Relaxed surfaces of Sr2MoO4 (I4/mmm)

Miller indices refer to the conventional cell with roughly a = 3.9 Å, c = 12.9 Å. A slab's termination, or an adsorbate's site, needn't be the most stable one. Unless it was free, the lattice is the bulk crystal's, which may come from another functional.

A (001) slab (4 Mo, 16 O and 8 Sr atoms), relaxed in r2SCAN:
28
Lattice="3.8911 0 0 0 7.9514 0 0 0 25.9863" pbc="T T F"
O 0 -0.001 7.709
O 0 3.975 7.709
Sr 1.946 1.986 7.914
Sr 1.946 5.962 7.914
O 0 1.987 9.76
Mo 0 3.975 9.765
O 1.946 3.975 9.773
O 0 5.963 9.76
Mo 0 7.951 9.765
O 1.946 7.95 9.773
Sr 1.946 1.987 11.693
Sr 1.946 5.963 11.693
O 0 3.975 11.875
O 0 7.951 11.875
O 1.946 1.988 14.112
O 1.946 5.963 14.112
Sr 0 0 14.293
Sr 0 3.976 14.293
O 1.946 0 16.226
O 0 1.988 16.213
Mo 1.946 1.988 16.221
O 1.946 3.975 16.226
O 0 5.963 16.213
Mo 1.946 5.963 16.221
Sr 0 0.001 18.072
Sr 0 3.976 18.072
O 1.946 1.987 18.277
O 1.946 5.963 18.277

A (001) slab with CO added as an adsorbate (1 C, 8 Mo, 33 O and 16 Sr atoms), relaxed in r2SCAN with the first 28 atoms held:
58
Lattice="7.7823 0 0 0 7.9514 0 0 0 25.9863" pbc="T T F"
O 0 -0.001 6.459
O 3.891 -0.001 6.459
O 0 3.975 6.459
O 3.891 3.975 6.459
Sr 1.946 1.986 6.664
Sr 5.837 1.986 6.664
Sr 1.946 5.962 6.664
Sr 5.837 5.962 6.664
O 0 1.987 8.51
O 3.891 1.987 8.51
Mo 0 3.975 8.515
O 1.946 3.975 8.523
Mo 3.891 3.975 8.515
O 5.837 3.975 8.523
O 0 5.963 8.51
O 3.891 5.963 8.51
Mo 0 7.951 8.515
O 1.946 7.95 8.523
Mo 3.891 7.951 8.515
O 5.837 7.95 8.523
Sr 1.946 1.987 10.443
Sr 5.837 1.987 10.443
Sr 1.946 5.963 10.443
Sr 5.837 5.963 10.443
O 0 3.975 10.625
O 3.891 3.975 10.625
O 0 7.951 10.625
O 3.891 7.951 10.625
O 5.889 5.955 12.845
O 5.723 1.984 12.882
O 2.072 2.057 12.861
O 1.9 5.881 12.87
Sr 7.776 4.013 13.047
Sr 3.919 0.027 13.055
Sr 3.894 3.96 13.058
Sr 7.748 7.909 13.053
O 7.769 2.042 14.755
O 1.898 7.938 14.816
Mo 1.937 1.967 14.885
O 3.889 6.011 14.894
Mo 5.835 5.955 14.941
O 5.886 7.943 14.946
Mo 5.84 1.985 14.996
O 5.782 3.972 14.993
O 0.014 5.896 14.998
Mo 1.958 5.96 14.96
O 3.901 1.922 15.122
O 1.996 3.964 15.053
O 6.108 1.953 16.934
Sr 0.031 3.915 16.852
Sr 4 4.217 16.933
O 2.041 6.096 16.948
Sr 7.658 7.778 16.853
Sr 3.899 7.947 16.907
O 5.793 6 17.046
O 1.583 1.563 17.114
C 2.172 2.484 17.91
O 3.273 2.108 18.4

A (001) slab (8 Mo, 32 O and 16 Sr atoms), relaxed in r2SCAN with the first 28 atoms held:
56
Lattice="7.7823 0 0 0 7.9514 0 0 0 25.9863" pbc="T T F"
O 0 -0.001 6.459
O 3.891 -0.001 6.459
O 0 3.975 6.459
O 3.891 3.975 6.459
Sr 1.946 1.986 6.664
Sr 5.837 1.986 6.664
Sr 1.946 5.962 6.664
Sr 5.837 5.962 6.664
O 0 1.987 8.51
O 3.891 1.987 8.51
Mo 0 3.975 8.515
O 1.946 3.975 8.523
Mo 3.891 3.975 8.515
O 5.837 3.975 8.523
O 0 5.963 8.51
O 3.891 5.963 8.51
Mo 0 7.951 8.515
O 1.946 7.95 8.523
Mo 3.891 7.951 8.515
O 5.837 7.95 8.523
Sr 1.946 1.987 10.443
Sr 5.837 1.987 10.443
Sr 1.946 5.963 10.443
Sr 5.837 5.963 10.443
O 0 3.975 10.625
O 3.891 3.975 10.625
O 0 7.951 10.625
O 3.891 7.951 10.625
O 1.91 1.987 12.863
O 5.867 1.988 12.865
O 1.978 5.964 12.865
O 5.804 5.964 12.863
Sr 0.002 0.006 13.047
Sr 0 3.968 13.046
Sr 3.893 3.982 13.047
Sr 3.891 7.944 13.046
O 3.891 1.961 14.907
O 0 5.937 14.907
O 1.92 0 14.968
O 5.862 0 14.971
Mo 1.939 1.988 14.965
Mo 5.842 1.988 14.966
O 7.781 2.014 15.005
O 1.971 3.975 14.97
O 5.811 3.976 14.968
Mo 1.952 5.964 14.965
O 3.891 5.99 15.005
Mo 5.831 5.964 14.966
Sr 3.892 0.055 16.806
Sr 3.891 3.927 16.806
Sr 0.003 4.031 16.806
Sr 0.002 7.902 16.806
O 2.026 1.984 17.016
O 5.751 1.987 17.011
O 1.863 5.962 17.012
O 5.92 5.96 17.015
